Relaxed structures from a DFT study of a free-standing (010) film of 3 cation layers cut from monoclinic (P21/c) HfO2; bare

They can include metastable forms, forms that only their symmetry keeps from distorting, and reference structures, such as a clean host or a free molecule. Many lattices were held, and may come from another functional. Learned potentials proposed many of the starting structures, and made any amorphous part.

A film (6 Hf and 12 O atoms), relaxed in r2SCAN+rVV10:
18
Lattice="5.0868 0 0 0.8486 5.1799 0 0 0 21.3" pbc="T T F"
O 3.384 2.438 7.001
O 0.932 3.57 7.277
Hf 1.79 1.89 7.946
Hf 4.369 3.606 8.279
O 2.484 0.162 8.943
O 5.117 1.841 9.072
O 2.72 2.704 9.601
O 5.494 4.391 9.909
Hf 3.858 1.037 10.459
Hf 2.026 4.071 11.01
O 0.505 0.879 11.605
O 3.683 4.959 11.778
O 3.138 2.397 12.183
O 1.025 3.595 12.667
Hf 1.511 1.377 13.241
Hf 4.26 3.638 13.401
O 5.03 1.993 14.278
O 3.228 5.09 14.299

A film (6 Hf and 12 O atoms), relaxed in r2SCAN+rVV10:
18
Lattice="5.0868 0 0 0.8486 5.1799 0 0 0 21.3" pbc="T T F"
O 2.657 0.056 7.018
O 0.914 3.239 7.211
Hf 1.616 1.491 7.966
Hf 4.376 3.831 8.167
O 4.84 1.477 8.673
O 2.773 2.715 9.308
O 2.23 0.158 9.464
O 5.406 4.259 9.849
Hf 3.836 1.078 10.448
Hf 2.103 4.096 10.852
O 0.533 0.916 11.451
O 3.71 5.017 11.836
O 3.166 2.46 11.992
O 1.1 3.698 12.627
Hf 1.563 1.344 13.133
Hf 4.323 3.683 13.334
O 5.025 1.936 14.089
O 3.282 5.118 14.282

A film (6 Hf and 12 O atoms), relaxed in r2SCAN+rVV10:
18
Lattice="5.0868 0 0 0.8486 5.1799 0 0 0 21.1" pbc="T T F"
O 2.481 0.2 7.002
O 5.454 2.782 7.081
Hf 1.458 1.474 8.081
Hf 4.37 4.084 8.098
O 5 0.255 8.865
O 2.916 2.751 8.87
O 2.477 0.162 9.596
O 5.432 2.952 9.751
Hf 3.985 1.472 10.393
Hf 1.782 4.169 10.577
O 0.542 0.768 11.406
O 3.159 3.026 11.544
O 3.175 0.452 11.968
O 0.798 3.392 12.536
Hf 1.881 1.6 13.008
Hf 4.046 3.958 13.231
O 1.842 0 14.098
O 3.342 2.384 14.096
